Relaxed structures from a DFT study of the asymmetric 27.8° grain boundary (2 -8 7)/(-10 4 1) (Σ13) in fluorite NiSi2

They can include metastable forms and reference structures, such as a clean host or a free molecule. Learned potentials proposed many of the starting structures, and made any amorphous part.

A form of the boundary (133 Ni and 266 Si atoms), relaxed in r2SCAN:
399
Lattice="10.0765 0 0.0032 -4.3185 15.5705 0.0107 -1.2402 6.1147 33.8605" pbc="T T T"
Si -2.163 10.114 0.1
Si 0.012 2.329 0.177
Ni -0.001 4.654 0.299
Si -2.17 14.776 0.334
Si 0.004 6.984 0.363
Ni 2.175 1.531 0.569
Si 2.167 3.865 0.637
Si -0.008 11.639 0.603
Ni -0.021 13.974 0.701
Si 4.335 0.732 0.904
Si 2.158 8.519 0.86
Ni 2.152 10.846 0.995
Si 4.322 5.399 1.132
Si 2.142 13.175 1.058
Ni 4.312 7.725 1.257
Si 4.321 10.05 1.327
Si 6.488 2.267 1.415
Ni 6.473 4.594 1.517
Si 6.472 6.923 1.638
Si 4.299 14.712 1.568
Ni 8.644 1.463 1.79
Si 6.477 11.586 1.812
Si 8.631 3.796 1.906
Ni -3.624 13.914 1.923
Si -1.449 8.44 2.133
Si 0.723 0.673 2.163
Ni -1.455 10.773 2.218
Si -1.467 13.102 2.31
Si 0.72 5.329 2.4
Ni 0.729 7.651 2.457
Si 0.707 9.974 2.611
Si 2.895 2.216 2.671
Ni 2.884 4.54 2.733
Si 0.706 14.651 2.821
Si 2.888 6.858 2.887
Ni 5.057 1.406 3.03
Si 2.869 11.517 3.104
Ni 2.847 13.844 3.146
Si 5.038 3.737 3.164
Si 5.033 8.391 3.373
Ni 5.05 10.726 3.404
Si 2.887 16.173 3.407
Si 5.005 13.061 3.546
Si 7.185 5.259 3.656
Ni 7.168 7.582 3.769
Si 9.369 2.151 3.9
Si 7.199 9.909 3.855
Ni -0.729 4.472 4.007
Si -2.891 14.612 4.028
Si -0.724 6.805 4.09
Ni 1.458 1.357 4.299
Si -0.711 11.421 4.344
Si 1.452 3.675 4.361
Ni -0.752 13.775 4.388
Si 1.451 8.329 4.601
Si -0.701 16.136 4.634
Ni 1.422 10.642 4.711
Si 1.421 12.96 4.785
Si 3.618 5.181 4.885
Ni 3.626 7.506 4.985
Si 3.579 9.854 5.027
Si 5.78 2.081 5.198
Ni 5.755 4.392 5.261
Si 3.561 14.523 5.295
Ni 7.95 1.286 5.493
Si 5.789 6.697 5.475
Si 5.809 11.464 5.488
Ni 5.721 13.808 5.591
Si 7.912 3.592 5.663
Si -2.135 8.228 5.91
Ni -2.13 10.57 5.945
Si -2.233 12.912 5.947
Si -4.294 16.138 5.956
Si 0 5.127 6.115
Ni 0.013 7.481 6.122
Ni 2.182 4.278 6.407
Si 2.21 1.995 6.471
Si 2.129 6.609 6.547
Si 0.093 9.809 6.547
Si -0.079 14.483 6.47
Ni 2.09 13.676 6.801
Ni 0.052 16.769 6.771
Ni 4.386 10.62 6.945
Si 2.179 11.35 6.883
Si 4.432 8.306 7.017
Si 4.337 3.603 7.126
Si 2.28 15.924 7.146
Si 4.304 12.948 7.446
Si 6.503 4.98 7.48
Si 6.493 9.653 7.532
Ni 6.554 7.324 7.585
Si 8.649 1.856 7.746
Ni 8.657 4.175 7.699
Si -3.685 14.459 7.715
Si -1.371 6.516 7.77
Si 0.75 3.506 8.041
Ni -1.638 13.527 7.994
Si -1.47 11.261 8.078
Ni -3.499 16.72 8.186
Si 0.559 13.166 8.405
Si -1.404 15.771 8.35
Ni 2.255 5.56 8.555
Ni 0.742 10.933 8.722
Si 3.139 7.571 8.785
Si 0.834 16.599 9.031
Si 4.895 10.815 9.082
Si 6.576 12.583 9.24
Si 0.389 6.787 9.255
Ni 3.176 16.058 9.304
Si 1.385 9.005 9.569
Si 4.791 3.309 9.674
Ni 7.116 10.311 9.668
Si 4.004 13.753 9.85
Si 6.17 5.988 9.895
Si 2.716 11.321 9.899
Ni 0.504 4.595 9.978
Si 7.687 8.038 10.063
Ni -0.199 14.686 10.055
Si 5.41 15.928 10.084
Si 1.229 2.4 10.331
Si -0.814 10.323 10.446
Ni 3.512 9.155 10.537
Ni 6.868 3.888 10.605
Si 2.713 4.767 10.656
Si 0.525 12.605 10.76
Si 4.22 6.956 10.912
Si 1.925 14.966 10.925
Ni 6.101 13.843 11.015
Ni -0.176 8.184 11.106
Si 3.316 17.302 11.175
Si 5.663 9.412 11.268
Ni 3.303 2.689 11.407
Si 9.056 3.866 11.418
Si 6.98 11.716 11.553
Si -1.733 13.983 11.648
Si 0.503 6.038 11.731
Ni 2.634 12.79 11.673
Ni 6.337 7.327 11.941
Si -0.276 16.133 11.885
Si 1.966 8.354 12.019
Ni -4.59 17.3 12.072
Si 5.494 2.883 12.158
Si 3.411 10.649 12.276
Ni -0.93 11.782 12.336
Si 6.993 5.168 12.44
Ni 2.704 6.218 12.552
Si 4.758 12.942 12.551
Si -1.612 7.388 12.716
Si -3.861 15.221 12.76
Ni 1.909 16.33 12.84
Si -0.223 9.634 12.932
Si -2.44 17.425 12.947
Si 3.354 4.089 13.196
Ni 5.551 10.828 13.156
Si 1.199 11.938 13.254
Ni -0.936 5.26 13.373
Si 4.844 6.41 13.443
Si 2.639 14.224 13.47
Ni -1.679 15.315 13.618
Si 6.276 8.7 13.735
Si 4.063 16.462 13.669
Ni 1.919 9.802 13.844
Si -0.234 3.132 13.903
Si -2.363 10.938 13.965
Ni 5.526 4.272 14.066
Si 1.235 5.379 14.17
Si -0.957 13.207 14.173
Si 2.671 7.648 14.409
Ni 4.774 14.363 14.419
Si 0.468 15.485 14.434
Ni -1.639 8.82 14.6
Si 4.084 9.933 14.707
Si 1.911 17.725 14.68
Ni 1.906 3.268 14.852
Si 7.674 4.417 14.928
Si 5.512 12.235 14.97
Ni 1.192 13.363 15.09
Si -0.949 6.678 15.185
Si -3.127 14.478 15.205
Ni 4.804 7.809 15.32
Si -1.688 16.723 15.445
Si 0.498 8.945 15.453
Ni 4.079 17.867 15.54
Si 4.072 3.425 15.672
Si 1.903 11.221 15.685
Ni -2.396 12.349 15.814
Si 5.513 5.678 15.922
Ni 1.225 6.803 16.012
Si 3.327 13.495 15.978
Si 6.959 7.955 16.18
Si 4.769 15.762 16.229
Ni 0.467 16.886 16.32
Si -1.679 10.224 16.445
Si -3.857 18.005 16.445
Ni 4.053 11.349 16.547
Si 1.903 4.682 16.69
Si -0.251 12.495 16.684
Ni 7.664 5.831 16.788
Si 3.36 6.946 16.923
Si 1.168 14.765 16.933
Ni -3.136 15.881 17.068
Si 4.78 9.217 17.173
Si 2.625 17.029 17.166
Ni 0.476 10.362 17.309
Si 8.385 3.707 17.411
Si 6.208 11.487 17.411
Ni 4.062 4.825 17.536
Si -0.24 5.949 17.627
Si -2.431 13.756 17.676
Ni 3.303 14.909 17.844
Si 1.201 8.216 17.878
Si -0.985 16.033 17.934
Ni 6.924 9.363 18.043
Si 2.626 10.491 18.171
Si 0.456 18.286 18.184
Ni 0.45 3.845 18.316
Si 6.217 4.988 18.412
Si 4.031 12.767 18.403
Ni -0.276 13.902 18.536
Si 7.656 7.234 18.651
Si 5.477 15.033 18.672
Ni 3.337 8.349 18.766
Si -0.984 9.476 18.886
Si -3.146 17.294 18.929
Ni 2.622 18.444 19.004
Si 0.444 11.778 19.149
Si 2.617 3.986 19.176
Ni 6.168 12.892 19.257
Si 4.06 6.226 19.422
Ni -0.246 7.349 19.437
Si 1.857 14.063 19.447
Si 5.485 8.505 19.683
Si 3.293 16.333 19.686
Ni -0.998 17.44 19.79
Si 6.892 10.773 19.892
Ni 2.61 11.91 20.012
Si 4.762 18.579 19.954
Si -1.747 13.012 20.122
Si 0.466 5.249 20.187
Ni 6.208 6.397 20.238
Si 1.889 7.487 20.386
Si -0.316 15.301 20.413
Ni 5.464 16.451 20.483
Si 3.33 9.773 20.603
Ni -1.023 10.884 20.7
Si 1.175 17.622 20.66
Si 6.968 4.287 20.91
Si 4.751 12.077 20.924
Ni 2.62 5.382 21.016
Si 8.389 6.491 21.096
Si 6.14 14.323 21.14
Si -0.23 8.769 21.305
Ni 1.824 15.493 21.304
Si -2.465 16.544 21.416
Ni 5.458 9.93 21.521
Si 1.118 11.063 21.581
Si -0.966 18.829 21.698
Ni 9.118 4.412 21.784
Si 2.563 13.358 21.837
Ni -1.809 14.385 21.915
Si 4.804 5.578 21.972
Si 4.026 15.673 22.125
Si 6.261 7.729 22.208
Ni 1.894 8.921 22.183
Si -2.452 9.996 22.303
Si -4.528 17.845 22.438
Ni 1.225 19.023 22.449
Si -1.134 12.3 22.588
Si 1.213 4.41 22.681
Ni 4.704 13.527 22.75
Ni -1.572 7.869 22.841
Si 2.603 6.746 22.931
Si 0.308 14.756 22.945
Si 4.003 9.106 23.096
Si 1.815 16.944 23.2
Ni 1.016 12.556 23.32
Ni -2.339 17.824 23.251
Si 5.343 11.389 23.411
Si 3.3 19.312 23.525
Si -0.881 5.783 23.773
Ni 4.727 7.026 23.801
Si -3.159 13.673 23.793
Ni 4.025 17.117 23.878
Si 0.525 7.958 24.007
Si 1.812 10.391 23.957
Si -1.642 15.723 23.961
Ni -2.588 11.4 24.188
Si -0.262 18.403 24.182
Si 3.144 12.706 24.288
Ni 1.352 5.654 24.552
Si -2.048 9.128 24.616
Si 4.139 14.925 24.602
Si 3.695 5.112 24.825
Si -0.367 10.897 24.774
Ni 3.787 10.778 25.134
Si 1.39 14.141 25.071
Ni 2.273 16.151 25.301
Si 5.932 5.941 25.506
Si 3.97 8.546 25.452
Ni 8.027 4.992 25.67
Si 5.999 10.45 25.778
Si 3.778 18.206 25.815
Ni 6.166 8.185 25.862
Si 8.213 7.253 26.141
Si 5.9 15.195 26.086
Si -4.12 19.855 26.111
Ni -4.129 17.536 26.157
Si -1.965 12.058 26.324
Ni -2.026 14.387 26.271
Si 0.225 8.763 26.411
Si -1.974 16.731 26.376
Si 2.248 5.787 26.71
Si 0.192 18.109 26.73
Si 0.097 13.405 26.839
Ni 0.142 11.092 26.912
Si 2.35 10.361 26.973
Ni 4.476 4.942 27.085
Ni 2.439 8.035 27.055
Si 4.435 11.902 27.309
Si 2.4 15.103 27.309
Si 4.608 7.229 27.386
Ni 2.346 17.433 27.449
Si 2.318 19.717 27.386
Ni 4.515 14.23 27.734
Si 4.528 16.585 27.741
Si 8.822 5.573 27.9
Si 6.761 8.799 27.909
Ni 6.658 11.142 27.911
Si 6.663 13.484 27.946
Si -3.384 18.12 28.194
Ni -1.193 7.903 28.265
Si -1.281 10.247 28.368
Si -1.261 15.014 28.381
Ni -3.422 20.425 28.363
Si 0.967 7.189 28.561
Ni -1.227 17.319 28.595
Si -1.252 19.63 28.658
Si 0.95 11.857 28.83
Ni 0.903 14.205 28.871
Si 0.91 16.53 28.971
Si 3.107 8.751 29.071
Ni 3.106 11.07 29.146
Si 5.229 5.576 29.222
Si 3.077 13.382 29.255
Ni 5.281 7.936 29.469
Si 5.239 10.29 29.512
Si 3.076 18.036 29.495
Ni 3.07 20.354 29.557
Si 7.42 7.099 29.828
Si 5.253 14.906 29.766
Ni 5.257 17.239 29.85
Si -2.671 11.803 30.001
Si -4.84 19.561 29.956
Ni -2.64 14.129 30.087
Si -2.657 16.453 30.2
Si -0.476 8.651 30.31
Si 1.642 5.538 30.449
Ni -0.522 10.985 30.452
Si -0.505 13.321 30.483
Ni 1.681 7.868 30.71
Si -0.51 17.975 30.692
Si 1.66 10.195 30.752
Ni -0.528 20.305 30.826
Si 3.822 7.06 31.035
Si 1.641 14.854 30.969
Ni 1.645 17.172 31.123
Si 3.821 11.738 31.245
Si 1.633 19.496 31.185
Ni 3.799 14.06 31.399
Si 5.996 8.61 31.547
Si 3.809 16.382 31.457
Ni 5.984 10.939 31.639
Si 5.977 13.272 31.723
Si 3.806 21.038 31.693
Ni 8.152 7.798 31.933
Si -1.949 10.125 32.045
Si -4.102 17.915 31.95
Ni -4.116 20.249 32.066
Si -1.943 14.789 32.218
Si 0.23 7 32.288
Ni -1.945 17.118 32.339
Si -1.959 19.445 32.441
Si 0.208 11.661 32.53
Ni 0.217 13.986 32.599
Si 0.207 16.313 32.724
Si 2.387 8.537 32.798
Ni 2.376 10.866 32.861
Si 2.37 13.193 32.996
Si 0.194 20.979 32.952
Ni 4.549 7.737 33.155
Si 2.362 17.847 33.219
Si 4.536 10.073 33.253
Ni 2.353 20.181 33.287
Si 6.698 6.936 33.522
Si 4.524 14.728 33.494
Ni 4.53 17.057 33.557
Si 4.517 19.383 33.679
Si 6.691 11.597 33.757
Ni -3.399 13.9 33.861

A form of the boundary (127 Ni and 254 Si atoms), relaxed in r2SCAN:
381
Lattice="10.0765 0 -0.0076 -4.3185 15.5705 0.0052 0.4784 2.9945 32.4572" pbc="T T T"
Ni 5.038 0 0
Si 5.07 2.33 0.12
Si 2.864 10.121 0.15
Ni 2.845 12.457 0.241
Si 5.054 7.011 0.364
Si 2.894 14.782 0.358
Ni 5.039 9.337 0.495
Si 7.238 3.873 0.63
Ni 7.201 6.196 0.749
Si 5.002 11.658 0.659
Si 9.366 0.728 0.843
Ni -0.683 3.053 0.949
Si 7.19 8.518 0.884
Si -0.717 5.386 1.115
Si -2.921 13.186 1.157
Ni -2.896 15.519 1.29
Si 1.468 2.278 1.39
Si -0.744 10.033 1.379
Ni -0.766 12.36 1.454
Si 1.448 6.925 1.61
Si -0.748 14.684 1.579
Ni 1.405 9.238 1.745
Si 1.393 11.557 1.839
Si 3.638 3.8 1.869
Ni 3.621 6.127 1.953
Si 5.768 0.665 2.094
Si 3.573 8.464 2.085
Ni 5.81 2.991 2.221
Si 5.772 5.323 2.377
Si 3.558 13.09 2.379
Ni 3.638 15.452 2.489
Si 7.979 2.227 2.609
Si 5.743 10.008 2.634
Ni 5.704 12.34 2.787
Si 7.904 6.863 2.886
Ni -2.175 9.179 2.996
Si 5.792 14.647 2.953
Si 0.062 3.766 3.065
Si -2.216 11.494 3.064
Ni 0.001 6.082 3.186
Si 2.15 0.624 3.409
Si -0.009 8.394 3.423
Ni 2.201 2.972 3.495
Si 2.169 5.321 3.607
Si -0.063 12.992 3.585
Ni -0.047 15.338 3.63
Si 4.341 2.118 3.8
Si 2.09 9.875 3.933
Ni 2.068 12.184 3.923
Si 2.091 14.509 3.965
Si 4.334 6.86 4.091
Ni 4.268 9.157 4.114
Si 6.56 3.688 4.321
Ni 6.48 5.995 4.491
Si 4.266 11.443 4.458
Si 8.789 0.602 4.575
Si 6.396 8.341 4.635
Ni 8.765 2.968 4.688
Si 8.661 5.281 4.913
Si 6.413 12.955 4.955
Ni -1.527 12.112 5.112
Ni -3.511 15.301 5.116
Si 0.83 2.063 5.182
Si -1.58 9.771 5.198
Si 0.632 6.609 5.41
Si -1.369 14.473 5.368
Si 2.886 3.739 5.634
Ni 2.914 6.099 5.634
Ni 0.607 9.013 5.6
Si 0.679 11.425 5.711
Si 0.823 16.072 5.661
Ni 5.086 2.838 5.808
Si 2.989 8.412 5.933
Ni 2.911 15.255 5.873
Si 4.937 5.143 6.027
Si 2.855 12.996 5.964
Si 7.315 1.934 6.158
Ni 4.953 12.11 6.568
Si 4.957 14.452 6.58
Si 7.181 6.405 6.785
Ni 6.987 8.779 6.803
Si 7.088 11.203 6.774
Si -0.521 3.567 6.857
Si 4.81 9.799 6.93
Ni 1.269 5.067 7.122
Ni 1.691 2.639 7.241
Si -0.925 8.156 7.213
Si -0.867 12.845 7.189
Ni -0.267 15.032 7.312
Si -2.53 15.855 7.342
Si 3.801 1.774 7.403
Ni 1.379 12.741 7.676
Si 2.509 6.764 7.865
Si 1.303 8.793 7.855
Si 6.048 2.781 8.001
Si -0.575 5.937 8.034
Ni 7.727 4.54 8.155
Ni 8.366 2.101 8.273
Si 5.554 5.16 8.311
Si 3.597 12.911 8.444
Si 2.163 10.81 8.523
Ni -2.114 11.818 8.71
Si 4.846 15.487 8.711
Si 5.717 8.69 8.935
Ni 4.993 1.019 9.135
Si 0.499 2.044 9.067
Si 2.158 4.14 9.065
Si -1.565 9.652 9.055
Ni 4.363 10.827 9.092
Si 0.006 11.958 9.395
Si 1.232 14.38 9.369
Si 4.159 6.945 9.483
Ni -3.094 15.501 9.655
Si 7.098 1.005 9.839
Ni 0.695 9.838 10.021
Si 8.5 3.452 10.089
Ni 4.296 4.586 10.139
Si 6.423 10.985 10.093
Si -0.008 5.74 10.305
Si -2.301 13.391 10.266
Ni 3.51 14.387 10.287
Si -0.879 15.624 10.458
Si 1.385 7.729 10.597
Ni 7.175 8.846 10.741
Si 4.933 2.424 10.83
Si 2.945 10.003 10.759
Ni 0.618 3.576 10.871
Si 4.273 12.269 10.935
Si 6.486 4.636 10.974
Ni -0.078 13.476 11.158
Si 5.646 14.545 11.219
Si 7.821 6.728 11.283
Si 1.325 1.362 11.44
Ni 3.494 7.902 11.502
Si -0.783 9.028 11.551
Ni 7.137 2.442 11.722
Si 2.802 3.659 11.664
Si 0.636 11.318 11.779
Si 2.078 13.615 11.933
Ni 6.365 12.453 11.971
Si 4.222 5.829 12.051
Si 3.51 15.84 12.176
Ni -0.137 6.935 12.304
Si 5.67 8.052 12.262
Ni 3.451 1.505 12.41
Si 9.295 2.606 12.499
Si 7.104 10.31 12.498
Ni 2.799 11.486 12.61
Si -1.542 12.621 12.726
Si 0.62 4.833 12.814
Si -0.109 14.927 12.939
Ni 6.347 5.908 12.986
Si 2.055 7.075 13.043
Ni 5.654 16.014 13.074
Si 5.628 1.608 13.248
Si 3.512 9.35 13.251
Ni -0.818 10.503 13.401
Si 4.928 11.608 13.521
Si 7.081 3.819 13.561
Ni 2.767 4.938 13.66
Si 6.371 13.899 13.738
Si 8.485 6.079 13.805
Ni 2.063 15.042 13.822
Si -0.131 8.381 14.048
Si -2.282 16.177 13.985
Ni 5.654 9.486 14.152
Si 1.347 10.637 14.231
Si 3.467 2.842 14.275
Ni 9.242 3.959 14.417
Si 2.774 12.907 14.437
Si 4.897 5.083 14.535
Ni -1.539 14.054 14.589
Si 4.21 15.18 14.71
Si 6.339 7.36 14.762
Ni 2.04 8.509 14.883
Si 9.96 1.836 14.964
Si 7.807 9.634 14.986
Ni 5.615 2.97 15.164
Si -0.826 11.926 15.213
Si 1.315 4.104 15.251
Ni 4.91 13.055 15.364
Si 0.616 14.187 15.437
Si 2.747 6.373 15.49
Ni 8.49 7.503 15.649
Si 4.187 8.637 15.743
Si 2.052 16.426 15.704
Ni 2.009 1.99 15.882
Si 7.775 3.12 16.002
Si 5.631 10.92 15.969
Ni 1.333 12.062 16.074
Si 9.237 5.37 16.247
Si -3 13.195 16.208
Ni 4.903 6.503 16.381
Si 0.606 7.645 16.486
Si -1.539 15.445 16.453
Ni 4.228 16.575 16.572
Si 2.049 9.928 16.712
Si 4.185 2.139 16.751
Ni -2.254 11.062 16.806
Si 5.62 4.378 17.017
Si 3.49 12.192 16.965
Ni 1.326 5.51 17.091
Si 7.063 6.639 17.242
Si 4.921 14.461 17.204
Ni 0.621 15.595 17.291
Si -1.571 8.931 17.469
Si -3.724 16.729 17.491
Ni 4.197 10.056 17.572
Si 2.026 3.385 17.745
Si -0.102 11.205 17.693
Ni 7.776 4.511 17.866
Si 1.339 13.482 17.919
Si 3.463 5.658 18.018
Ni -3.005 14.606 18.038
Si 4.89 7.928 18.223
Si 2.769 15.723 18.18
Ni 0.583 9.079 18.303
Si 6.367 10.184 18.407
Si 8.518 2.388 18.47
Ni 4.173 3.523 18.633
Si -2.249 12.486 18.649
Si -0.135 4.666 18.717
Ni 3.469 13.627 18.794
Si 1.308 6.957 18.934
Si -0.845 14.746 18.894
Ni 7.055 8.062 19.054
Si 2.724 9.215 19.204
Si 0.609 16.957 19.207
Ni 0.582 2.551 19.381
Si 4.181 11.491 19.412
Si 6.345 3.638 19.516
Ni -0.111 12.657 19.469
Si 5.616 13.732 19.64
Si 7.778 5.944 19.729
Ni 3.438 7.079 19.845
Si -0.867 8.255 19.957
Si -3.059 15.959 19.956
Ni 2.785 17.06 20.045
Si 0.567 10.513 20.193
Ni 6.373 11.63 20.151
Si 2.727 2.725 20.278
Si 2.014 12.736 20.404
Si 4.158 4.95 20.521
Ni -0.129 6.113 20.484
Si 5.6 7.247 20.675
Ni -0.9 16.123 20.733
Si 3.434 14.906 20.791
Si 7.019 9.537 20.904
Ni 2.743 10.663 20.953
Si 4.911 17.203 21.015
Si 0.591 4.02 21.236
Si -1.585 11.837 21.172
Ni 6.314 5.089 21.297
Si 1.963 6.296 21.52
Si -0.25 13.929 21.481
Ni 5.619 14.989 21.584
Si 1.303 16.141 21.625
Si 3.292 8.562 21.695
Ni -0.939 9.719 21.714
Si 4.852 10.836 21.858
Si 7.116 2.941 21.997
Si 6.245 12.825 22.149
Ni 2.726 4.178 22.168
Si 8.538 5.175 22.189
Ni 1.941 13.979 22.315
Si -0.186 7.58 22.362
Ni 5.541 8.727 22.434
Si -2.264 15.113 22.366
Si -0.862 17.56 22.615
Ni 9.33 3.064 22.8
Si 2.077 11.62 22.972
Si 5.005 4.185 23.086
Si 6.231 6.607 23.059
Ni 1.244 17.546 23.32
Ni 1.873 7.738 23.363
Si 7.802 8.913 23.4
Si 4.079 14.425 23.39
Si 5.738 16.521 23.388
Si 0.519 9.875 23.52
Si 1.39 3.078 23.743
Ni 8.35 6.747 23.745
Si 4.073 7.755 23.932
Si 2.639 5.654 24.011
Si 0.682 13.405 24.143
Ni -2.13 16.464 24.182
Ni -1.491 14.025 24.3
Si 6.811 12.628 24.42
Si 0.189 15.784 24.454
Si 4.934 9.772 24.6
Si 3.727 11.801 24.59
Ni 4.857 5.824 24.778
Si 8.766 2.71 25.113
Ni 6.503 3.533 25.143
Si 2.436 16.791 25.052
Si 7.162 10.409 25.242
Ni 4.545 15.926 25.214
Si 7.103 5.72 25.266
Ni 4.967 13.499 25.333
Si 1.427 8.766 25.525
Si 6.757 14.998 25.598
Si -0.851 7.362 25.68
Ni -0.75 9.786 25.652
Si -0.945 12.16 25.67
Si 1.279 4.113 25.875
Ni 1.283 6.455 25.887
Si -1.078 16.631 26.297
Si 1.299 13.422 26.428
Si 3.381 5.569 26.491
Si 3.247 10.153 26.522
Ni 3.325 3.31 26.581
Ni 1.15 15.727 26.647
Si 5.557 7.14 26.744
Si 5.414 2.493 26.794
Ni 3.323 12.466 26.821
Si 3.35 14.826 26.821
Ni 5.629 9.552 26.855
Si 5.605 11.956 27.044
Si 7.606 4.092 27.087
Ni 9.747 3.264 27.338
Ni 7.763 6.453 27.343
Si 7.817 8.794 27.257
Si 5.407 16.502 27.273
Si -0.177 5.61 27.5
Si -2.425 13.284 27.542
Si -0.16 10.224 27.82
Ni -2.528 15.597 27.767
Si -2.553 17.963 27.88
Si 1.97 7.122 27.997
Ni -0.244 12.57 27.963
Si -0.324 14.877 28.134
Ni 1.968 9.408 28.341
Si 1.902 11.705 28.364
Si 4.146 4.056 28.49
Ni 4.168 6.381 28.532
Si 4.147 8.69 28.522
Si 1.896 16.447 28.655
Ni 6.283 3.227 28.825
Si 4.068 13.244 28.848
Si 6.299 5.573 28.869
Si 6.245 10.171 29.032
Ni 4.035 15.593 28.959
Si 4.086 17.941 29.046
Ni 6.235 12.483 29.269
Si 8.452 7.071 29.391
Si 6.175 14.799 29.39
Si 0.444 3.918 29.502
Ni 8.411 9.386 29.459
Si -1.668 11.702 29.569
Ni 0.532 6.225 29.668
Si 0.493 8.557 29.82
Si -1.743 16.338 29.846
Ni 2.599 3.113 29.966
Si 2.679 5.475 30.076
Si 0.465 13.242 30.078
Ni 0.427 15.574 30.234
Si 2.663 10.101 30.37
Si 0.469 17.9 30.36
Ni 2.616 12.438 30.501
Si 4.843 7.008 30.615
Si 2.598 14.765 30.586
Ni 4.832 9.327 30.709
Si 4.788 11.64 30.845
Si 6.984 3.881 30.875
Ni 7.002 6.205 31.001
Si 6.98 8.532 31.076
Si 4.769 16.287 31.065
Ni 9.132 3.046 31.165
Si 9.158 5.379 31.298
Si 6.954 13.179 31.339
Ni 6.919 15.512 31.506
Si -0.954 10.047 31.571
Si -3.129 17.837 31.611
Ni -0.965 12.369 31.706
Si 1.234 6.907 31.795
Si -1.001 14.692 31.825
Ni 1.197 9.228 31.96
Si 3.342 3.783 32.097
Si 1.182 11.554 32.091
Ni 3.392 6.108 32.213
Si 3.373 8.444 32.305
Si 1.166 16.235 32.335
